Relaxed crystal structures

CrNi14Ge (P4/mmm), relaxed in r2SCAN:
{"group": "P4/mmm", "cell": {"a": 4.964, "c": 7.023}, "sites": [["Cr", "1a", 0, 0, 0], ["Ni", "1b", 0, 0, 0.5], ["Ni", "1d", 0.5, 0.5, 0.5], ["Ni", "2e", 0, 0.5, 0.5], ["Ni", "2f", 0, 0.5, 0], ["Ni", "8r", 0.2498, 0.2498, 0.2547], ["Ge", "1c", 0.5, 0.5, 0]]}

ZrNi5B2 (Immm), relaxed in r2SCAN:
{"group": "Immm", "cell": {"a": 3.388, "b": 6.099, "c": 8.08}, "sites": [["Zr", "2a", 0, 0, 0], ["Ni", "2d", 0.5, 0, 0.5], ["Ni", "8l", 0, 0.1926, 0.3446], ["B", "4j", 0.5, 0, 0.2514]]}

ZrNi5B2 (P21/m), relaxed in r2SCAN:
{"group": "P2_1/m", "cell": {"a": 5.632, "b": 6.428, "c": 4.642, "beta": 83.28}, "sites": [["Zr", "2e", 0.0131, 0.25, 0.87], ["Ni", "2e", 0.5403, 0.25, 0.6306], ["Ni", "4f", 0.1956, 0.0621, 0.3623], ["Ni", "4f", 0.6481, 0.0577, 0.1685], ["B", "2e", 0.8634, 0.25, 0.3961], ["B", "2e", 0.4, 0.25, 0.0531]]}

Pd2B (Pnnm), relaxed in r2SCAN:
{"group": "Pnnm", "cell": {"a": 4.701, "b": 5.147, "c": 3.145}, "sites": [["Pd", "4g", 0.2547, 0.3437, 0], ["B", "2a", 0, 0, 0]]}

NiCu5 (Cmmm), relaxed in r2SCAN:
{"group": "Cmmm", "cell": {"a": 3.58, "b": 10.587, "c": 3.554}, "sites": [["Ni", "2a", 0, 0, 0], ["Cu", "2c", 0.5, 0, 0.5], ["Cu", "4i", 0, 0.3343, 0], ["Cu", "4j", 0, 0.1653, 0.5]]}

MgNi12Al3 (P4/mmm), relaxed in r2SCAN:
{"group": "P4/mmm", "cell": {"a": 3.549, "c": 14.161}, "sites": [["Mg", "1a", 0, 0, 0], ["Ni", "1c", 0.5, 0.5, 0], ["Ni", "1d", 0.5, 0.5, 0.5], ["Ni", "2h", 0.5, 0.5, 0.2534], ["Ni", "4i", 0, 0.5, 0.1307], ["Ni", "4i", 0, 0.5, 0.3763], ["Al", "1b", 0, 0, 0.5], ["Al", "2g", 0, 0, 0.2525]]}

Ni (Fm-3m), relaxed in PBEsol:
{"group": "Fm-3m", "cell": {"a": 3.463}, "sites": [["Ni", "4a", 0, 0, 0]]}

NiCu5 (P-3m1), relaxed in r2SCAN:
{"group": "P-3m1", "cell": {"a": 2.512, "c": 12.33}, "sites": [["Ni", "1a", 0, 0, 0], ["Cu", "2d", "1/3", "2/3", 0.1641], ["Cu", "2d", "1/3", "2/3", 0.668], ["Cu", "1b", 0, 0, 0.5]]}
